Relaxed structures: P42/mnm GeO2(101) on I41/a SrAu2O4(110)

2 cells of GeO2(101) on 1 of SrAu2O4(110), with [1-1-1] along [1-11]; the film is strained by −0.7% and −2.9% in the plane and +1.3% along its normal. The learned potential PET-MAD placed the film on the substrate, for up to three pairs of terminations. DFT then relaxed up to 6 Å on each side of the interface, with the rest of the substrate held and the rest of the film rigid, and the same atoms of each slab alone.

The interface (18 Au, 32 Ge, 100 O and 9 Sr atoms), relaxed in r2SCAN+rVV10:
159
Lattice="6.7145 0 0 -1.0345 6.6343 0 0 0 53.76" pbc="T T F"
Au 0.878 2.784 7.401
O 2.273 1.51 7.72
O 5.891 2.565 8.146
Sr 5.562 6.555 8.55
O 4.19 0.117 8.782
O 4.472 4.502 9.202
Au 3.2 1.682 9.475
Au 2.604 4.982 9.51
O 0.694 5.542 9.987
O 2.1 3.187 10.242
Sr 6.158 3.355 10.556
O -0.01 0.774 10.91
O 4.2 1.76 11.211
Au 1.671 0.002 11.671
Au 5.03 0.007 11.712
O 4.813 4.882 12.232
O 2.309 5.877 12.485
Sr 2.825 3.318 12.732
O 0.241 3.437 13.074
O 1.606 1.11 13.363
Au -0.259 1.659 13.87
Au -0.776 4.976 13.87
O 4.591 2.207 14.378
O 4.922 6.515 14.667
Sr 3.357 0 14.962
O 2.841 4.085 15.258
O 0.332 5.075 15.546
Au 1.161 3.317 16.054
Au 4.519 3.317 16.054
O 1.991 1.559 16.562
O 6.196 2.55 16.85
Sr 0 0 17.146
O 4.116 0.119 17.441
O 4.446 4.427 17.73
Au 3.099 1.659 18.237
Au 2.581 4.976 18.237
O 0.716 5.524 18.745
O 2.082 3.198 19.034
Sr -0.517 3.317 19.329
O 0.001 0.768 19.624
O 4.207 1.758 19.913
Au 1.679 0 20.421
Au 5.036 0 20.421
O 4.831 4.876 20.928
O 2.322 5.867 21.217
Sr 2.857 3.326 21.553
O 0.262 3.442 21.801
O 1.597 1.111 22.084
Au -0.261 1.681 22.596
Au -0.753 4.976 22.564
O 4.616 2.271 23.201
O 4.88 6.51 23.285
Sr 2.356 6.616 23.711
O 2.932 4.156 24.093
O 0.415 5.08 24.199
Au 1.212 3.324 24.741
Au 4.625 3.382 24.895
O 1.911 1.483 25.176
O 6.287 2.53 25.504
Sr 5.667 6.53 25.624
O 4.194 0.142 26.632
O 4.704 4.504 26.629
Au 3.12 1.804 26.7
O 2.393 3.554 27.531
O 0.848 5.541 27.718
O 6.503 0.336 27.884
O 4.633 2.23 27.884
Ge 4.277 3.947 28.313
Ge 4.824 0.471 28.458
Ge 0.964 3.92 28.567
Ge 1.38 0.329 28.685
O 5.92 4.136 29.206
O 3.623 5.419 29.159
O 3.066 0.76 29.265
O 0.884 2.143 29.252
O 3.603 3.255 30.146
O 5.245 1.173 30.205
O 1.362 4.548 30.236
O -0.245 6.536 30.327
Ge 0.201 1.548 30.941
Ge 3.574 1.546 30.915
Ge 3.067 4.814 30.949
Ge -0.328 4.807 30.974
O 1.895 1.851 31.682
O -0.381 3.122 31.681
O 4.728 5.158 31.678
O 2.484 6.437 31.681
O 6.34 0.926 32.638
O 4.066 2.2 32.625
O 2.462 4.235 32.643
O 0.183 5.484 32.656
Ge 2.392 2.521 33.377
Ge 5.75 2.521 33.376
Ge 1.875 5.838 33.376
Ge 5.232 5.838 33.377
O 2.333 0.798 34.117
O 0.727 2.85 34.116
O 5.173 4.115 34.117
O 3.567 6.167 34.116
O 5.164 1.919 35.073
O 2.896 3.186 35.075
O 1.289 5.236 35.073
O -0.979 6.503 35.075
Ge 1.75 0.196 35.815
Ge 5.106 0.197 35.816
Ge 1.232 3.514 35.816
Ge 4.59 3.514 35.815
O 3.441 0.526 36.555
O 1.174 1.79 36.555
O -0.433 3.843 36.555
O 4.014 5.107 36.555
O 5.611 0.861 37.513
O 4.004 2.912 37.512
O 1.736 4.178 37.513
O 0.13 6.229 37.512
Ge 0.59 1.189 38.253
Ge 3.947 1.189 38.255
Ge 0.072 4.506 38.255
Ge 3.43 4.506 38.253
O 2.282 1.519 38.993
O 0.014 2.783 38.994
O 5.122 4.836 38.993
O 2.854 6.1 38.994
O 0.004 0.588 39.95
O 4.451 1.854 39.952
O 2.845 3.905 39.95
O 0.577 5.171 39.952
Ge 2.787 2.182 40.694
Ge 6.145 2.182 40.692
Ge 2.271 5.499 40.692
Ge 5.627 5.499 40.694
O 2.705 0.456 41.427
O 1.122 2.529 41.427
O 5.545 3.773 41.427
O 3.962 5.846 41.427
O 5.564 1.582 42.387
O 3.29 2.85 42.387
O 1.689 4.899 42.387
O -0.585 6.167 42.387
Ge 1.643 3.211 43.133
Ge 4.952 3.154 43.132
Ge 1.077 6.471 43.132
Ge 4.483 6.528 43.133
O 3.809 0.204 43.798
O 1.543 1.476 43.798
O -0.065 3.521 43.798
O 4.383 4.794 43.798
O 5.961 0.541 44.881
O 4.381 2.616 44.88
O 2.087 3.858 44.881
O 0.507 5.934 44.88
Ge 4.168 0.713 45.517
Ge 1.093 1.041 45.516
Ge 0.293 4.03 45.517
Ge 3.933 4.358 45.516
O 2.702 1.235 46.354
O 0.353 2.411 46.351
O 5.542 4.553 46.354
O 3.193 5.728 46.351

The strained slab of P42/mnm GeO2(101) alone (32 Ge and 64 O atoms), relaxed in r2SCAN+rVV10:
96
Lattice="6.7145 0 0 -1.0345 6.6343 0 0 0 32" pbc="T T F"
O 6.35 0.143 6.69
O 4.823 2.277 6.691
O 2.477 3.455 6.692
O 0.948 5.594 6.692
Ge 1.244 0.337 7.519
Ge 4.876 0.658 7.519
Ge 4.085 3.654 7.519
Ge 1.002 3.974 7.519
O 0.786 2.085 8.149
O 3.078 0.84 8.151
O 5.918 4.16 8.15
O 3.626 5.402 8.152
O 5.234 1.179 9.233
O 3.627 3.221 9.233
O 1.36 4.495 9.234
O -0.25 6.538 9.233
Ge 0.216 1.543 9.902
Ge 3.527 1.489 9.903
Ge -0.347 4.806 9.903
Ge 3.056 4.859 9.903
O 1.876 1.854 10.644
O -0.398 3.117 10.644
O 4.717 5.168 10.645
O 2.446 6.434 10.645
O 6.339 0.924 11.608
O 4.047 2.173 11.606
O 2.464 4.241 11.608
O 0.172 5.487 11.608
Ge 2.38 2.517 12.344
Ge 5.738 2.517 12.342
Ge 1.863 5.834 12.342
Ge 5.22 5.834 12.344
O 2.322 0.793 13.083
O 0.715 2.846 13.082
O 5.162 4.111 13.083
O 3.555 6.163 13.082
O 5.152 1.915 14.039
O 2.884 3.182 14.041
O 1.278 5.232 14.039
O -0.99 6.499 14.041
Ge 1.738 0.192 14.781
Ge 5.095 0.192 14.782
Ge 1.22 3.51 14.782
Ge 4.578 3.509 14.781
O 3.43 0.522 15.521
O 1.162 1.786 15.521
O -0.445 3.839 15.521
O 4.002 5.103 15.521
O 5.599 0.857 16.479
O 3.992 2.908 16.478
O 1.725 4.174 16.479
O 0.118 6.225 16.478
Ge 0.579 1.185 17.219
Ge 3.935 1.185 17.221
Ge 0.061 4.502 17.221
Ge 3.419 4.502 17.219
O 2.27 1.514 17.959
O 0.003 2.779 17.96
O 5.11 4.832 17.959
O 2.843 6.096 17.96
O -0.007 0.584 18.917
O 4.439 1.85 18.918
O 2.833 3.901 18.917
O 0.565 5.167 18.918
Ge 2.776 2.178 19.66
Ge 6.134 2.178 19.658
Ge 2.259 5.495 19.658
Ge 5.616 5.495 19.66
O 2.693 0.451 20.393
O 1.111 2.525 20.393
O 5.533 3.769 20.393
O 3.951 5.842 20.393
O 5.552 1.578 21.353
O 3.278 2.846 21.353
O 1.677 4.895 21.353
O -0.596 6.163 21.353
Ge 4.94 3.15 22.098
Ge 1.631 3.206 22.099
Ge 1.066 6.467 22.098
Ge 4.471 6.524 22.099
O 3.797 0.2 22.764
O 1.532 1.472 22.764
O -0.077 3.517 22.764
O 4.372 4.79 22.764
O 5.949 0.537 23.847
O 4.37 2.612 23.846
O 2.075 3.854 23.847
O 0.495 5.929 23.846
Ge 4.156 0.709 24.483
Ge 1.082 1.037 24.482
Ge 0.282 4.026 24.483
Ge 3.922 4.354 24.482
O 2.691 1.231 25.32
O 0.342 2.407 25.317
O 5.531 4.548 25.32
O 3.182 5.724 25.317
